Relaxed structures from a DFT study of the coincidence interface of Ir(111) with Ti-terminated TiN(111)

They can include metastable forms and reference structures, such as a clean host or a free molecule. Learned potentials proposed many of the starting structures, and made any amorphous part.

A slab (Ir96N39Ti52), relaxed in r2SCAN with the first 42 atoms held:
187
Lattice="10.8748 0 0 -5.4374 9.4178 0 0 0 33.6498" pbc="T T F"
N -0.819 3.412 14.841
N -0.002 6.277 14.816
N 2.888 7.002 14.841
N -2.075 8.417 14.841
N 9.211 0.513 14.87
N 1.274 1.181 14.87
N 4.222 1.892 14.907
N 7.121 2.71 14.907
N 2.066 4.091 14.85
N 4.963 4.812 14.907
N -2.929 5.579 14.85
N 5.821 7.72 14.87
N 0.858 9.162 14.85
Ti 2.955 0.66 16.023
Ti 5.984 1.402 16.023
Ti 8.822 2.229 16.023
Ti 0.803 2.857 16.034
Ti 3.658 3.531 16.023
Ti 6.664 4.481 16.023
Ti -1.255 5.127 16.026
Ti 1.621 5.767 16.026
Ti 4.53 6.526 16.023
Ti -3.366 7.29 16.034
Ti -0.371 7.937 16.026
Ti 2.557 8.684 16.034
Ti 5.436 9.417 16.01
Ir 8.104 1.493 18.223
Ir -0.032 1.551 18.164
Ir 2.676 1.65 18.223
Ir -1.349 3.86 18.207
Ir 1.407 3.979 18.211
Ir -2.697 6.206 18.211
Ir -0.002 6.277 18.173
Ir 2.766 6.319 18.207
Ir 5.526 6.272 18.223
Ir 1.284 8.647 18.211
Ir 4.107 8.614 18.164
Ir -4.08 8.667 18.164
Ir -1.422 8.653 18.207
Ir 5.365 1.597 18.346
Ir 6.806 3.848 18.346
Ir 4.136 3.97 18.346
Ir -0.899 5.41 6.536
Ir 0.305 2.981 6.551
Ir 1.806 5.237 6.567
Ir 3.067 2.888 6.693
Ir 8.515 3.073 6.673
Ir 0.508 7.673 6.684
Ir 1.671 0.639 6.755
Ir 4.537 0.59 6.798
Ir 9.853 0.617 6.757
Ir 7.204 0.688 6.795
Ir 5.788 2.96 6.799
Ir 4.522 5.285 6.767
Ir 7.266 5.412 6.751
Ir 3.157 7.596 6.76
Ir -2.279 7.746 6.752
Ir 5.843 7.691 6.842
Ti 2.937 0.748 8.804
Ti 8.785 2.088 8.798
Ti 0.914 2.893 8.763
Ti 3.829 3.662 8.804
Ti 6.698 4.319 8.808
Ti -1.306 5.008 8.761
Ti 1.641 5.865 8.77
Ti 4.595 6.543 8.839
Ti -3.374 7.223 8.834
Ti -0.494 8.006 8.801
Ti 2.486 8.687 8.803
Ti -5.414 9.404 8.832
Ti 5.852 1.443 8.85
N 0.414 4.587 9.893
N 4.598 0.244 10.026
N 7.526 0.965 10.023
N -0.378 1.7 9.951
N 2.55 2.419 9.99
N 5.435 3.136 10.029
N 8.349 3.821 9.983
N 3.316 5.336 9.963
N 6.251 6.013 9.993
N -1.689 6.722 9.955
N 1.224 7.519 9.986
N 4.173 8.231 9.989
N -3.744 8.924 9.99
Ti -0.829 3.369 11.145
Ti 2.089 4.116 11.146
Ti -0.021 6.272 11.139
Ti 9.211 0.488 11.192
Ti 1.274 1.204 11.189
Ti 4.187 1.929 11.208
Ti 7.104 2.656 11.207
Ti 5.005 4.829 11.206
Ti -2.944 5.539 11.186
Ti 2.915 7.013 11.192
Ti 5.849 7.723 11.217
Ti -2.092 8.44 11.191
Ti 0.84 9.181 11.198
N 0.004 0.003 12.427
N 2.933 0.713 12.434
N 8.793 2.185 12.425
N 0.844 2.898 12.406
N 3.755 3.619 12.437
N 6.681 4.345 12.443
N -1.255 5.064 12.4
N 1.664 5.794 12.402
N 4.582 6.52 12.43
N -3.352 7.23 12.423
N -0.42 7.958 12.415
N 2.507 8.704 12.428
N 5.858 1.452 12.451
Ti -0.407 1.697 13.64
Ti 0.424 4.585 13.646
Ti 4.167 8.216 13.644
Ti -3.767 8.923 13.644
Ti 4.612 0.233 13.671
Ti 7.544 0.977 13.665
Ti 2.508 2.399 13.657
Ti 5.437 3.138 13.704
Ti 8.369 3.876 13.663
Ti 3.329 5.302 13.665
Ti 6.254 6.042 13.662
Ti -1.68 6.752 13.659
Ti 1.245 7.487 13.658
Ir 1.346 0.802 20.472
Ir 4.034 0.782 20.512
Ir 6.757 0.76 20.508
Ir 9.504 0.764 20.472
Ir 8.177 3.102 20.512
Ir 0.008 3.151 20.475
Ir 2.715 3.182 20.508
Ir -1.341 5.479 20.49
Ir 1.359 5.517 20.49
Ir 4.096 5.53 20.512
Ir 6.834 5.471 20.508
Ir -2.714 7.832 20.475
Ir -0.024 7.836 20.49
Ir 2.701 7.848 20.475
Ir 5.458 7.848 20.471
Ir 5.436 3.138 20.551
Ir 8.152 0.001 22.702
Ir -1.348 2.342 22.704
Ir 6.797 2.345 22.723
Ir 1.361 2.354 22.702
Ir 4.068 2.355 22.723
Ir -2.708 4.694 22.713
Ir 0.008 4.704 22.703
Ir 2.723 4.725 22.713
Ir 5.442 4.714 22.723
Ir -1.369 7.056 22.703
Ir 1.356 7.072 22.703
Ir 4.08 7.079 22.705
Ir 6.794 7.059 22.702
Ir -2.736 9.411 22.705
Ir -0.019 9.413 22.713
Ir 5.436 9.417 22.694
Ir 0.002 1.565 24.916
Ir 2.711 1.565 24.918
Ir 5.434 1.565 24.917
Ir 8.16 1.565 24.918
Ir -1.355 3.92 24.908
Ir 1.359 3.923 24.908
Ir 4.075 3.926 24.917
Ir 6.798 3.923 24.917
Ir -2.721 6.276 24.908
Ir -0.002 6.277 24.899
Ir 2.717 6.284 24.908
Ir 5.435 6.284 24.918
Ir -4.084 8.63 24.916
Ir -1.367 8.628 24.908
Ir 1.357 8.632 24.908
Ir 4.077 8.636 24.915
Ir 1.357 0.783 27.09
Ir 4.074 0.781 27.084
Ir 6.793 0.78 27.084
Ir 9.514 0.783 27.09
Ir 0 3.14 27.085
Ir 2.715 3.141 27.084
Ir 5.436 3.138 27.083
Ir 8.157 3.137 27.084
Ir -1.358 5.491 27.081
Ir 1.357 5.496 27.081
Ir 4.076 5.495 27.084
Ir 6.799 5.493 27.084
Ir -2.719 7.844 27.085
Ir -0.004 7.845 27.081
Ir 2.714 7.847 27.085
Ir 5.435 7.847 27.09
